Relaxed point defects in InGaAs2 (Pmn21)

Each is one defect in a periodic cell, named by the atoms that it adds and removes. Nearby atoms may have rearranged, and its site needn't be the most stable one. Unless it was free, the lattice is the bulk crystal's, which may come from another functional.

One As vacancy (As23Ga12In12, charge +3), relaxed in r2SCAN+rVV10:
47
Lattice="0 7.1985 -6.7895 0 7.1985 6.7895 12.368 0 0" pbc="T T T"
As 4.167 7.932 -4.314
As 8.225 7.939 -4.319
As 0.015 7.893 -4.174
In 6.201 6.54 -3.5
In 2.152 6.583 -3.496
In 10.245 6.581 -3.522
Ga 4.158 10.215 -3.546
Ga 8.219 10.22 -3.549
As 4.177 10.255 -1.063
As 8.19 10.256 -1.066
As -0.001 3.124 -1.048
As 4.148 3.085 -1.019
As 8.209 3.093 -1.021
As 2.144 6.466 -0.905
As 6.165 6.452 -0.9
As 10.186 6.465 -0.928
Ga 2.105 4.144 -0.17
Ga 10.263 4.146 -0.179
In 4.109 0.627 -0.131
In 8.209 0.638 -0.134
Ga 6.179 4.163 -0.102
Ga 6.185 11.354 -0.096
In 12.351 0.685 -0.017
In 12.343 7.352 0.044
In 4.163 7.841 -0.032
In 8.17 7.837 -0.034
Ga 2.551 11.591 0.079
Ga 9.831 11.577 0.071
As 2.132 4.131 2.328
As 10.249 4.132 2.323
As 6.184 4.097 2.36
As 2.121 11.301 2.432
As 6.194 11.283 2.374
As 10.265 11.293 2.423
As 4.168 7.933 2.547
As 8.238 7.927 2.546
As 0.013 7.961 2.529
Ga 0.006 3.057 2.721
Ga 0.009 10.279 3.246
In 6.202 6.52 3.316
In 2.098 6.584 3.267
In 10.307 6.577 3.282
Ga 4.178 10.218 3.319
Ga 8.207 10.214 3.316
As 6.165 6.436 5.909
As 1.979 6.466 5.877
As 10.342 6.475 5.894

One As vacancy (As23Ga12In12, charge -3), loosely relaxed in r2SCAN+rVV10:
47
Lattice="0 7.1985 -6.7895 0 7.1985 6.7895 12.368 0 0" pbc="T T T"
As -0.001 7.775 -4.408
As 4.08 7.897 -4.256
As 8.284 7.9 -4.26
In 6.183 6.536 -3.505
Ga 4.093 10.235 -3.494
Ga 8.267 10.235 -3.494
Ga 12.364 10.004 -3.417
In 2.036 6.52 -3.332
In 10.33 6.532 -3.329
As 0.001 3.069 -1.001
As 4.07 3.081 -0.984
As 8.304 3.101 -0.986
As 4.177 10.259 -1
As 8.188 10.257 -0.999
As 6.187 6.413 -0.875
As 1.699 6.695 -0.741
As 10.681 6.706 -0.741
In 12.363 9.583 -0.75
In 0.004 0.537 -0.184
In 4.019 0.562 -0.095
In 8.362 0.58 -0.101
Ga 6.185 4.092 -0.113
Ga 2.025 4.286 -0.126
Ga 10.356 4.293 -0.12
In 4.031 7.745 -0.144
In 8.34 7.745 -0.146
Ga 6.187 11.321 -0.105
Ga 2.045 11.105 -0.039
Ga 10.322 11.118 -0.042
As 0.003 7.994 2.145
As 2.01 4.045 2.369
As 10.355 4.045 2.372
As 6.182 4.056 2.38
As 6.18 11.245 2.395
As 4.116 7.87 2.513
As 8.248 7.883 2.509
As 2.097 11.289 2.459
As 10.269 11.301 2.459
In 1.939 6.568 3.22
In 10.424 6.574 3.208
In 6.185 6.522 3.328
Ga 12.365 10.145 3.296
Ga 4.112 10.181 3.319
Ga 8.256 10.196 3.317
As 10.346 6.29 5.84
As 2.025 6.277 5.854
As 6.193 6.475 5.958

One As vacancy (As23Ga12In12, charge +1), relaxed in r2SCAN+rVV10:
47
Lattice="0 7.1985 -6.7895 0 7.1985 6.7895 12.368 0 0" pbc="T T T"
As 4.027 7.908 -4.284
As 8.332 7.896 -4.27
In 10.614 6.625 -3.694
In 1.71 6.65 -3.739
In 6.166 6.531 -3.488
Ga 4.135 10.214 -3.502
Ga 8.234 10.212 -3.503
Ga 0.001 10.617 -3.427
As 2.016 6.474 -1.068
As 4.121 3.126 -1.028
As 8.25 3.121 -1.02
As 10.349 6.474 -1.038
As 4.126 10.307 -1.023
As 8.24 10.313 -1.022
As 12.365 10.292 -1.018
As 0.004 2.958 -0.901
As 6.185 6.483 -0.873
Ga 2.031 4.182 -0.185
Ga 10.345 4.176 -0.178
In 4.141 0.666 -0.108
In 8.24 0.658 -0.098
Ga 6.187 4.174 -0.122
In 0.006 7.795 -0.104
In 4.074 7.827 -0.145
In 8.285 7.836 -0.147
Ga 2.073 11.332 -0.09
Ga 10.291 11.339 -0.091
Ga 6.183 11.375 -0.114
In 0.015 0.529 0.339
As 2.088 4.087 2.327
As 10.281 4.092 2.329
As 6.187 4.082 2.367
As 2.001 11.272 2.391
As 6.176 11.271 2.363
As 10.345 11.27 2.391
As 0 7.88 2.494
As 4.079 7.926 2.488
As 8.285 7.933 2.484
In 6.183 6.58 3.253
Ga 12.357 10.143 3.35
Ga 4.099 10.257 3.285
Ga 8.25 10.251 3.294
In 2.04 6.558 3.371
In 10.32 6.564 3.365
As 6.188 6.478 5.88
As 2.042 6.466 6.001
As 10.348 6.471 6.002

One As vacancy (As23Ga12In12, charge -1), relaxed in r2SCAN+rVV10:
47
Lattice="0 7.1985 -6.7895 0 7.1985 6.7895 12.368 0 0" pbc="T T T"
As 3.907 7.828 -4.232
As 8.472 7.822 -4.222
Ga 12.356 10.051 -3.92
In 1.529 6.486 -3.573
In 10.854 6.48 -3.561
Ga 8.277 10.164 -3.553
In 6.182 6.581 -3.508
Ga 4.085 10.165 -3.549
As 12.357 10.23 -1.262
As 4.105 10.364 -1.054
As 8.245 10.362 -1.054
As 4.103 3.108 -1.028
As 8.262 3.109 -1.025
As 12.365 3.167 -1.046
As 2.076 6.516 -0.963
As 10.306 6.524 -0.956
As 6.187 6.501 -0.873
Ga 1.984 11.357 -0.173
Ga 10.358 11.357 -0.171
In 4.076 0.632 -0.067
In 8.294 0.634 -0.058
Ga 2.051 4.242 -0.143
Ga 6.181 4.155 -0.14
Ga 10.312 4.248 -0.146
In 0.011 7.846 -0.1
In 4.105 7.892 -0.113
In 8.267 7.894 -0.119
Ga 6.176 11.395 -0.12
In 12.356 0.99 0.56
As 10.291 4.14 2.35
As 2.06 11.222 2.315
As 10.312 11.22 2.316
As 6.181 4.006 2.355
As 2.066 4.127 2.356
As 6.18 11.284 2.369
As 4.102 7.881 2.526
As 8.257 7.885 2.516
As 12.366 7.905 2.498
In 6.182 6.495 3.28
Ga 0.007 10.193 3.265
Ga 4.125 10.205 3.276
Ga 8.246 10.207 3.278
In 2.001 6.572 3.445
In 10.356 6.579 3.434
As 6.186 6.51 5.918
As 1.875 6.573 6.089
As 10.488 6.566 6.077

One As vacancy (As23Ga12In12, charge +2, atomic moments summing to 0.4 μB), relaxed in r2SCAN+rVV10:
47
Lattice="0 7.1985 -6.7895 0 7.1985 6.7895 12.368 0 0" pbc="T T T"
As 4.148 7.917 -4.308
As 8.241 7.92 -4.317
As 0.01 7.843 -4.219
In 6.198 6.534 -3.508
In 10.243 6.558 -3.457
Ga 4.15 10.207 -3.534
Ga 8.225 10.205 -3.535
In 2.145 6.564 -3.435
As 4.102 3.1 -1.011
As 8.256 3.097 -1.021
As 12.363 3.11 -1.003
As 4.183 10.236 -1.049
As 8.191 10.242 -1.05
As 6.174 6.417 -0.902
As 10.325 6.522 -0.868
As 2.006 6.532 -0.847
In 12.337 8.047 -0.163
In 4.094 0.623 -0.127
In 8.254 0.619 -0.135
In 12.355 0.646 -0.054
Ga 6.182 4.118 -0.119
Ga 2.057 4.195 -0.137
Ga 10.303 4.192 -0.143
In 4.138 7.784 -0.073
In 8.207 7.788 -0.078
Ga 6.185 11.359 -0.089
Ga 2.464 11.51 0.068
Ga 9.944 11.481 0.057
As 10.258 4.118 2.349
As 2.112 4.118 2.355
As 6.185 4.075 2.358
As 2.098 11.291 2.449
As 6.188 11.273 2.379
As 10.284 11.28 2.444
As 4.161 7.916 2.527
As 8.224 7.911 2.523
As 0.009 7.966 2.473
Ga 0.001 3.004 2.776
In 2.071 6.588 3.246
In 10.319 6.587 3.245
In 6.192 6.508 3.311
Ga 0.007 10.225 3.309
Ga 4.161 10.204 3.314
Ga 8.215 10.2 3.304
As 1.998 6.434 5.864
As 6.173 6.45 5.912
As 10.351 6.426 5.864

One As vacancy (As23Ga12In12, charge -2, atomic moments summing to 0.6 μB), relaxed in r2SCAN+rVV10:
47
Lattice="0 7.1985 -6.7895 0 7.1985 6.7895 12.368 0 0" pbc="T T T"
As 8.442 7.829 -4.251
As 3.925 7.852 -4.215
Ga 0.098 9.886 -3.849
In 10.873 6.554 -3.701
Ga 8.302 10.177 -3.582
In 1.522 6.621 -3.508
In 6.177 6.593 -3.523
Ga 4.109 10.19 -3.535
As 0.01 10.251 -1.198
As 8.245 10.345 -1.076
As 0.016 3.122 -1.025
As 4.113 3.113 -1.012
As 8.274 3.111 -1.038
As 10.341 6.523 -1.031
As 4.103 10.364 -1.032
As 2.083 6.51 -0.904
As 6.178 6.493 -0.886
Ga 10.344 4.246 -0.163
In 8.285 7.866 -0.169
Ga 10.351 11.343 -0.168
In 4.045 0.636 -0.053
In 8.289 0.624 -0.089
Ga 2.055 4.232 -0.102
Ga 6.193 4.155 -0.139
In 0.013 7.86 -0.078
In 4.11 7.893 -0.077
Ga 1.991 11.384 -0.114
Ga 6.183 11.389 -0.129
In 12.194 0.901 0.571
As 10.363 4.062 2.327
As 10.311 11.234 2.319
As 6.204 4.024 2.355
As 2.096 4.138 2.387
As 2.065 11.299 2.374
As 6.185 11.29 2.366
As 8.238 7.895 2.469
As 12.341 7.911 2.52
As 4.083 7.9 2.558
In 6.174 6.513 3.276
In 10.307 6.511 3.338
Ga 0.013 10.215 3.28
Ga 4.118 10.232 3.289
Ga 8.252 10.211 3.267
In 1.982 6.568 3.463
As 6.16 6.513 5.915
As 10.423 6.511 5.956
As 1.84 6.583 6.111

One Ga vacancy (As24Ga11In12, charge -3), relaxed in r2SCAN+rVV10:
47
Lattice="0 7.1985 -6.7895 0 7.1985 6.7895 12.368 0 0" pbc="T T T"
As 4.091 7.92 -4.271
As 8.275 7.92 -4.263
As 0.003 8.24 -4.172
In 1.906 6.59 -3.566
In 10.464 6.594 -3.563
Ga 4.047 10.289 -3.578
Ga 8.32 10.291 -3.573
In 6.183 6.565 -3.522
As 12.364 10.329 -1.22
As 4.082 10.339 -1.051
As 4.114 3.12 -1.025
As 8.248 3.119 -1.022
As 12.366 3.131 -0.977
As 8.277 10.338 -1.047
As 2.013 6.483 -0.917
As 6.181 6.479 -0.891
As 10.349 6.48 -0.917
Ga 6.181 11.342 -0.154
In 4.094 0.636 -0.101
In 8.27 0.637 -0.094
Ga 6.182 4.16 -0.108
In 4.08 7.86 -0.142
In 8.283 7.859 -0.142
In 12.363 7.975 -0.089
Ga 1.943 11.326 -0.103
Ga 10.421 11.326 -0.1
In 12.366 0.655 0.038
Ga 2.08 4.208 -0.015
Ga 10.289 4.206 -0.014
As 6.183 11.28 2.349
As 1.907 3.949 2.415
As 10.461 3.947 2.418
As 6.182 4.058 2.376
As 2.048 11.273 2.395
As 10.314 11.277 2.399
As -0.001 7.881 2.543
As 4.093 7.917 2.493
As 8.28 7.917 2.492
In 6.186 6.55 3.241
In 2.059 6.411 3.251
In 10.309 6.409 3.254
Ga 4.116 10.228 3.283
Ga 8.252 10.227 3.286
Ga 12.366 10.189 3.34
As 2.03 6.46 5.896
As 6.183 6.476 5.877
As 10.333 6.461 5.9

One Ga vacancy (As24Ga11In12, charge -2, atomic moments summing to 0.6 μB), relaxed in r2SCAN+rVV10:
47
Lattice="0 7.1985 -6.7895 0 7.1985 6.7895 12.368 0 0" pbc="T T T"
As 4.121 7.931 -4.277
As 8.248 7.931 -4.274
As 0.003 8.222 -4.219
Ga 4.065 10.298 -3.567
Ga 8.306 10.298 -3.565
In 6.185 6.544 -3.509
In 1.962 6.629 -3.53
In 10.409 6.633 -3.53
As 12.358 10.315 -1.24
As 4.117 3.113 -1.029
As 8.245 3.114 -1.025
As 12.364 3.141 -0.993
As 4.081 10.337 -1.045
As 8.272 10.334 -1.043
As 2.015 6.485 -0.897
As 6.183 6.477 -0.887
As 10.348 6.476 -0.898
Ga 6.178 11.338 -0.151
In 4.105 0.628 -0.107
In 8.261 0.63 -0.105
Ga 6.18 4.158 -0.108
In 4.089 7.858 -0.137
In 8.28 7.856 -0.135
In 12.362 7.97 -0.084
Ga 1.937 11.301 -0.106
Ga 10.414 11.302 -0.101
In 0 0.667 -0.02
Ga 2.085 4.186 -0.031
Ga 10.282 4.183 -0.025
As 6.181 11.263 2.349
As 1.912 3.927 2.405
As 10.465 3.922 2.413
As 6.185 4.087 2.374
As 2.033 11.303 2.392
As 10.327 11.306 2.396
As -0.001 7.89 2.541
As 4.066 7.912 2.493
As 8.306 7.913 2.496
In 6.186 6.583 3.241
In 2.038 6.412 3.272
In 10.331 6.409 3.276
Ga 4.102 10.236 3.284
Ga 8.264 10.239 3.288
Ga 12.366 10.211 3.335
As 2.035 6.445 5.91
As 10.331 6.447 5.913
As 6.185 6.468 5.873

One In vacancy (As24Ga12In11, charge -3), loosely relaxed in r2SCAN+rVV10:
47
Lattice="0 7.1985 -6.7895 0 7.1985 6.7895 12.368 0 0" pbc="T T T"
As 0.003 7.953 -4.709
As 4.101 7.903 -4.29
As 8.264 7.91 -4.297
In 1.917 6.622 -3.552
In 10.449 6.625 -3.559
In 6.186 6.558 -3.505
Ga -0.001 10.08 -3.532
Ga 4.1 10.222 -3.532
Ga 8.266 10.225 -3.535
As 4.1 3.088 -1.01
As 8.272 3.091 -1.009
As 0.001 10.283 -1.032
As 4.108 10.326 -1.031
As 8.263 10.329 -1.036
As 0.001 2.865 -0.94
As 2.04 6.463 -0.921
As 6.191 6.474 -0.875
As 10.334 6.466 -0.924
In 3.962 0.556 -0.152
In 8.418 0.558 -0.156
Ga 2.042 11.478 -0.157
Ga 10.33 11.477 -0.155
Ga 1.961 4.135 -0.142
Ga 6.187 4.128 -0.13
Ga 10.412 4.14 -0.144
In 4.088 7.842 -0.106
In 8.288 7.849 -0.104
In 0.004 7.852 -0.066
Ga 6.187 11.383 -0.145
As 2.038 4.102 2.378
As 6.181 4.085 2.366
As 10.326 4.102 2.376
As 2.052 11.309 2.365
As 6.183 11.274 2.362
As 10.315 11.306 2.366
As 0 7.939 2.522
As 4.076 7.907 2.523
As 8.292 7.909 2.524
In 6.184 6.568 3.285
Ga 4.096 10.24 3.289
Ga 8.272 10.241 3.29
Ga 0.002 10.256 3.382
In 2.017 6.525 3.457
In 10.352 6.526 3.453
As 6.191 6.513 5.915
As 10.703 6.608 6.048
As 1.673 6.613 6.054

One In vacancy (As24Ga12In11, charge -2, atomic moments summing to 0.6 μB), loosely relaxed in r2SCAN+rVV10:
47
Lattice="0 7.1985 -6.7895 0 7.1985 6.7895 12.368 0 0" pbc="T T T"
As 0.004 7.958 -4.739
As 4.108 7.909 -4.285
As 8.265 7.908 -4.295
In 1.921 6.643 -3.555
In 10.456 6.637 -3.564
In 6.189 6.557 -3.5
Ga 0.008 10.098 -3.539
Ga 4.106 10.231 -3.529
Ga 8.269 10.227 -3.533
As 0.008 2.907 -0.963
As 4.113 3.085 -1.012
As 8.256 3.076 -1.012
As 4.084 10.33 -1.032
As 8.262 10.317 -1.037
As 12.355 10.289 -1.041
As 10.35 6.446 -0.932
As 2.027 6.459 -0.927
As 6.191 6.472 -0.873
In 8.405 0.541 -0.149
In 3.984 0.556 -0.141
Ga 1.995 4.123 -0.126
Ga 6.184 4.13 -0.115
Ga 10.368 4.113 -0.127
In 4.082 7.832 -0.106
In 8.294 7.832 -0.107
In 12.365 7.844 -0.063
Ga 6.175 11.358 -0.141
Ga 2.019 11.45 -0.135
Ga 10.31 11.473 -0.148
As 2.043 4.111 2.385
As 6.185 4.086 2.375
As 10.329 4.104 2.377
As 2.053 11.319 2.372
As 6.186 11.274 2.363
As 10.313 11.31 2.369
As 4.08 7.911 2.52
As 8.292 7.909 2.518
As 12.36 7.939 2.515
In 6.187 6.572 3.284
Ga 4.104 10.246 3.288
Ga 8.271 10.245 3.289
In 2.018 6.551 3.448
Ga 0.006 10.26 3.357
In 10.345 6.539 3.461
As 6.193 6.49 5.91
As 1.695 6.617 6.05
As 10.72 6.62 6.052

One interstitial As atom (As25Ga12In12, charge +1), relaxed in r2SCAN+rVV10:
49
Lattice="0 7.1985 -6.7895 0 7.1985 6.7895 12.368 0 0" pbc="T T T"
As 8.096 7.81 -4.262
As 4.042 8.027 -4.307
As 12.327 7.889 -4.158
In 10.204 6.527 -3.453
In 2.071 6.561 -3.488
In 5.99 6.557 -3.485
Ga 8.167 10.111 -3.522
Ga 0.107 10.248 -3.462
Ga 4.14 10.291 -3.487
As 0.174 3.044 -1.082
As 8.167 3.055 -1.112
As 8.255 10.425 -1.071
As 4.163 3.171 -1.019
As 0.012 10.345 -1.003
As 4.119 10.308 -1.025
As 2.102 6.499 -0.886
As 6.214 6.518 -0.888
As 10.338 6.412 -0.692
Ga 10.364 3.775 -0.363
In 8.23 7.994 -0.161
In 8.219 0.614 -0.091
In 4.13 0.709 -0.117
Ga 2.125 4.223 -0.087
Ga 6.231 4.232 -0.091
In 0.064 7.878 -0.096
In 4.154 7.865 -0.066
Ga 2.094 11.381 -0.102
Ga 6.143 11.395 -0.138
Ga 10.327 11.421 -0.134
In 0.009 0.621 -0.002
As 9.267 5.417 1.464
As 10.351 3.299 2.089
As 6.083 11.357 2.334
As 2.093 4.135 2.383
As 6.203 4.134 2.377
As 2.1 11.327 2.363
As 10.307 11.304 2.366
As 4.077 7.93 2.534
As 0.067 8.018 2.49
As 8.083 8.169 2.462
Ga 0.06 10.299 3.239
Ga 8.145 10.414 3.226
In 6.172 6.608 3.295
In 10.254 6.988 3.313
Ga 4.112 10.227 3.295
In 2.031 6.565 3.358
As 6.152 6.486 5.889
As 10.317 6.523 5.869
As 2.073 6.485 5.954

One interstitial As atom (As25Ga12In12, charge +3), loosely relaxed in r2SCAN+rVV10:
49
Lattice="0 7.1985 -6.7895 0 7.1985 6.7895 12.368 0 0" pbc="T T T"
As 0.011 7.922 -4.263
As 4.018 7.933 -4.254
As 8.196 7.903 -4.318
In 2.086 6.089 -3.768
Ga 4.208 10.351 -3.575
Ga 12.162 10.382 -3.637
In 6.154 6.516 -3.488
In 10.238 6.519 -3.477
Ga 8.188 10.172 -3.498
As 1.887 8.668 -2.617
As 8.198 3.096 -1.067
As 12.278 3.148 -1.066
As 4.105 3.152 -1.077
As 2.031 6.586 -1.054
As 4.114 10.324 -1.093
As 12.334 10.298 -1.131
As 8.197 10.333 -1.041
As 6.196 6.468 -0.902
As 10.229 6.477 -0.901
In 0.044 0.677 -0.177
Ga 2.008 4.046 -0.186
Ga 6.182 4.176 -0.151
Ga 10.203 4.182 -0.157
Ga 2.031 11.339 -0.22
In 8.236 0.648 -0.133
In 4.073 0.699 -0.13
In 4.175 7.849 -0.118
In 12.247 7.828 -0.073
In 8.205 7.887 -0.089
Ga 6.162 11.403 -0.109
Ga 10.22 11.372 -0.121
As 2.004 10.9 2.222
As 2.009 4.082 2.305
As 6.229 4.106 2.314
As 10.126 4.134 2.302
As 6.122 11.274 2.347
As 10.251 11.276 2.336
As 4.126 7.837 2.475
As 8.206 7.941 2.51
As 12.301 7.859 2.511
Ga 4.149 10.119 3.25
In 6.188 6.534 3.318
In 10.228 6.55 3.32
In 2.033 6.553 3.276
Ga 8.192 10.234 3.259
Ga 12.229 10.154 3.259
As 2.067 6.461 5.878
As 6.147 6.505 5.932
As 10.332 6.471 5.935

One interstitial As atom (As25Ga12In12, charge -1), loosely relaxed in r2SCAN+rVV10:
49
Lattice="0 7.1985 -6.7895 0 7.1985 6.7895 12.368 0 0" pbc="T T T"
As 4.056 7.901 -4.299
As 8.181 7.948 -4.313
As 12.355 7.873 -4.336
In 10.249 6.57 -3.583
In 2.027 6.502 -3.485
In 6.126 6.58 -3.483
Ga 0.087 10.125 -3.486
Ga 4.038 10.176 -3.476
Ga 8.026 10.202 -3.418
As 0.054 3.053 -1.155
As 4.129 3.064 -1.044
As 8.259 3.118 -1.037
As 10.262 6.465 -0.998
As 4.102 10.246 -1.015
As 8.191 10.238 -0.977
As 12.35 10.243 -1.023
As 2.025 6.409 -0.876
As 6.151 6.424 -0.87
In 0.012 0.624 -0.163
Ga 10.403 4.155 -0.223
In 4.096 0.601 -0.132
In 8.207 0.646 -0.142
Ga 2.065 4.091 -0.119
Ga 6.187 4.122 -0.073
In 4.084 7.792 -0.084
In 12.311 7.77 -0.098
Ga 2.049 11.322 -0.146
Ga 6.148 11.341 -0.105
Ga 10.274 11.307 -0.142
In 8.219 7.766 -0.04
As 11.464 4.599 1.954
As 8.913 4.719 2.035
As 2.083 11.288 2.322
As 10.287 11.307 2.34
As 2.112 4.047 2.367
As 5.973 4.052 2.392
As 6.089 11.353 2.369
As 4.055 7.898 2.516
As 12.262 7.968 2.505
As 8.124 8.105 2.546
In 1.95 6.525 3.229
Ga 0.035 10.256 3.187
In 6.152 6.529 3.255
Ga 4.093 10.199 3.275
Ga 8.166 10.376 3.268
In 10.133 6.652 3.379
As 2.046 6.412 5.849
As 6.166 6.429 5.875
As 10.284 6.43 5.938

One interstitial As atom (As25Ga12In12, charge -3), loosely relaxed in r2SCAN+rVV10:
49
Lattice="0 7.1985 -6.7895 0 7.1985 6.7895 12.368 0 0" pbc="T T T"
As 8.268 8.08 -4.386
As 0.184 7.789 -4.321
As 3.952 7.784 -4.328
Ga 8.257 10.49 -3.684
In 6.188 6.733 -3.57
In 10.329 6.708 -3.558
In 2.071 6.233 -3.485
Ga 0.282 10.027 -3.428
Ga 3.837 10.028 -3.443
As 8.245 10.33 -1.141
As 4.204 3.131 -1.018
As 12.286 3.126 -1.019
As 8.249 3.151 -1.049
As 6.197 6.503 -0.963
As 0.053 10.25 -0.983
As 4.069 10.252 -0.996
As 2.057 6.38 -0.874
As 10.281 6.496 -0.946
In 0.009 0.648 -0.157
In 4.123 0.65 -0.159
In 8.25 0.643 -0.223
Ga 2.059 4.049 -0.155
Ga 6.195 11.351 -0.172
Ga 10.291 11.358 -0.177
In 4.123 7.789 -0.113
In 12.363 7.782 -0.111
Ga 2.067 11.318 -0.067
In 8.232 7.883 0.013
Ga 6.297 4.242 0.101
Ga 10.213 4.228 0.102
As 8.246 5.299 1.563
As 2.052 4.099 2.336
As 6.126 11.442 2.332
As 10.364 11.43 2.324
As 2.065 11.028 2.383
As 5.803 3.791 2.52
As 10.684 3.796 2.53
As 4.208 7.848 2.507
As 12.275 7.84 2.504
As 8.221 8.29 2.629
In 6.295 6.389 3.168
In 10.167 6.409 3.163
In 2.06 6.553 3.261
Ga 12.286 10.148 3.297
Ga 4.214 10.159 3.293
Ga 8.247 10.546 3.261
As 6.172 6.444 5.814
As 10.325 6.448 5.809
As 2.065 6.425 5.879

One interstitial As atom (As25Ga12In12, charge +2, atomic moments summing to 0.6 μB), loosely relaxed in r2SCAN+rVV10:
49
Lattice="0 7.1985 -6.7895 0 7.1985 6.7895 12.368 0 0" pbc="T T T"
As 3.981 7.935 -4.253
As 8.188 7.908 -4.323
As 0 7.958 -4.269
In 2.033 6.139 -3.644
Ga 4.125 10.349 -3.571
Ga 12.211 10.466 -3.65
In 6.125 6.549 -3.49
In 10.24 6.538 -3.48
Ga 8.176 10.183 -3.509
As 1.812 8.784 -2.657
As 4.113 3.088 -1.058
As 8.214 3.085 -1.067
As 12.322 3.12 -1.053
As 4.107 10.296 -1.081
As 12.339 10.295 -1.124
As 2.024 6.42 -0.976
As 8.201 10.299 -1.043
As 6.18 6.446 -0.9
As 10.238 6.463 -0.901
In 0.047 0.668 -0.171
Ga 2.052 4.103 -0.173
Ga 6.176 4.14 -0.158
Ga 10.243 4.154 -0.174
In 4.111 7.802 -0.154
Ga 2.039 11.337 -0.202
In 4.089 0.65 -0.117
In 8.233 0.628 -0.144
In 12.304 7.789 -0.121
In 8.2 7.852 -0.088
Ga 6.162 11.365 -0.11
Ga 10.217 11.352 -0.121
As 2.019 10.968 2.245
As 6.19 4.083 2.315
As 10.124 4.143 2.297
As 2.018 4.17 2.291
As 10.268 11.283 2.342
As 4.153 7.879 2.448
As 6.131 11.298 2.353
As 8.203 7.943 2.514
As 12.302 7.882 2.475
In 6.179 6.517 3.299
In 2.054 6.615 3.253
In 10.244 6.565 3.312
Ga 4.157 10.147 3.262
Ga 8.197 10.246 3.257
Ga 12.257 10.16 3.267
As 2.065 6.451 5.864
As 6.157 6.462 5.916
As 10.336 6.454 5.931

One interstitial As atom (As25Ga12In12, charge -2, atomic moments summing to 0.6 μB), loosely relaxed in r2SCAN+rVV10:
49
Lattice="0 7.1985 -6.7895 0 7.1985 6.7895 12.368 0 0" pbc="T T T"
As 8.259 8.051 -4.371
As 0.148 7.803 -4.315
As 3.997 7.812 -4.31
Ga 8.261 10.424 -3.639
In 2.075 6.284 -3.488
In 6.197 6.686 -3.546
In 10.32 6.672 -3.539
Ga 3.853 10.062 -3.456
Ga 0.28 10.043 -3.437
As 8.245 10.337 -1.121
As 4.176 3.118 -1.03
As 8.249 3.144 -1.049
As 12.307 3.11 -1.042
As 0.042 10.252 -0.991
As 4.076 10.257 -1.01
As 2.049 6.39 -0.878
As 6.199 6.497 -0.931
As 10.276 6.482 -0.928
In 8.244 0.646 -0.207
Ga 2.054 4.063 -0.159
Ga 6.184 11.355 -0.168
Ga 10.302 11.359 -0.166
In 0.005 0.644 -0.149
In 4.116 0.649 -0.145
In 4.112 7.793 -0.113
In 12.358 7.787 -0.112
Ga 2.066 11.321 -0.079
Ga 6.26 4.215 0.031
Ga 10.249 4.193 0.031
In 8.238 7.893 -0.019
As 8.262 5.248 1.631
As 2.052 4.107 2.333
As 6.121 11.415 2.331
As 10.356 11.401 2.33
As 2.063 11.072 2.374
As 10.674 3.845 2.472
As 5.833 3.87 2.466
As 12.292 7.845 2.5
As 4.194 7.861 2.502
As 8.242 8.237 2.604
In 6.283 6.44 3.208
In 10.199 6.426 3.2
In 2.064 6.56 3.274
Ga 4.185 10.164 3.285
Ga 12.306 10.152 3.28
Ga 8.236 10.506 3.253
As 10.315 6.448 5.832
As 6.17 6.451 5.835
As 2.062 6.428 5.887

One interstitial Ga atom (As24Ga13In12, charge +3), loosely relaxed in r2SCAN+rVV10:
49
Lattice="0 7.1985 -6.7895 0 7.1985 6.7895 12.368 0 0" pbc="T T T"
As 4.151 7.961 -4.302
As 8.212 7.968 -4.294
As 0.016 7.921 -4.224
In 6.1 6.429 -3.511
In 2.172 6.473 -3.522
Ga 4.11 10.26 -3.49
Ga 8.128 10.316 -3.454
In 10.284 6.44 -3.392
Ga 0.069 10.287 -3.443
As 4.102 3.173 -1.049
As 8.218 3.154 -1.04
As 12.355 3.177 -1.029
As 4.089 10.339 -1.038
As 8.207 10.378 -1.005
As 12.348 10.358 -0.997
As 2.015 6.495 -0.922
As 6.176 6.51 -0.917
As 10.28 6.56 -0.826
In 8.067 0.641 -0.265
In 0.04 0.665 -0.223
Ga 10.28 4.246 -0.178
In 4.085 0.75 -0.114
Ga 2.053 4.202 -0.123
Ga 6.151 4.214 -0.132
In 0.008 7.908 -0.096
In 4.072 7.875 -0.145
In 8.191 7.926 -0.115
Ga 2.04 11.37 -0.1
Ga 6.13 11.361 -0.107
Ga 10.283 11.383 -0.113
Ga 10.3 1.7 1.48
As 2.068 4.097 2.345
As 6.123 4.109 2.333
As 10.276 4.069 2.376
As 2.048 11.248 2.357
As 6.163 11.212 2.352
As 10.288 11.249 2.358
As 4.091 7.933 2.459
As 8.194 7.906 2.49
As 0.023 7.955 2.503
In 2.067 6.547 3.287
In 6.125 6.549 3.252
In 10.311 6.686 3.313
Ga 4.09 10.202 3.279
Ga 8.242 10.216 3.278
Ga 12.363 10.258 3.292
As 6.04 6.446 5.858
As 2.096 6.47 5.9
As 10.253 6.496 5.917

One interstitial Ga atom (As24Ga13In12, charge +2, atomic moments summing to 0.6 μB), loosely relaxed in r2SCAN+rVV10:
49
Lattice="0 7.1985 -6.7895 0 7.1985 6.7895 12.368 0 0" pbc="T T T"
As 0.016 7.936 -4.272
As 4.123 7.954 -4.301
As 8.195 7.954 -4.285
In 2.126 6.501 -3.494
In 6.102 6.483 -3.483
In 10.288 6.477 -3.454
Ga 4.105 10.25 -3.495
Ga 0.042 10.284 -3.462
Ga 8.155 10.298 -3.464
As 8.212 3.144 -1.028
As 4.099 3.154 -1.04
As 12.358 3.156 -1.027
As 4.096 10.313 -1.031
As 8.215 10.362 -1.005
As 12.345 10.351 -1.004
As 2.018 6.493 -0.896
As 6.17 6.498 -0.891
As 10.28 6.541 -0.87
In 0.103 0.641 -0.217
In 8.061 0.631 -0.22
In 4.093 0.715 -0.115
Ga 2.051 4.193 -0.122
Ga 6.152 4.195 -0.124
Ga 10.284 4.239 -0.148
In 4.085 7.863 -0.125
In 8.207 7.905 -0.114
In 12.354 7.896 -0.099
Ga 2.049 11.352 -0.101
Ga 6.138 11.354 -0.105
Ga 10.285 11.39 -0.112
Ga 10.283 1.745 1.337
As 2.062 4.096 2.349
As 6.131 4.099 2.344
As 10.278 4.135 2.405
As 2.04 11.27 2.365
As 6.16 11.259 2.362
As 10.283 11.256 2.361
As 0.004 7.948 2.507
As 4.097 7.946 2.477
As 8.202 7.932 2.495
In 6.14 6.554 3.242
In 2.061 6.551 3.258
In 10.292 6.674 3.347
Ga 4.094 10.227 3.28
Ga 8.223 10.233 3.281
Ga 12.356 10.249 3.285
As 6.058 6.432 5.849
As 2.117 6.436 5.868
As 10.271 6.521 5.954
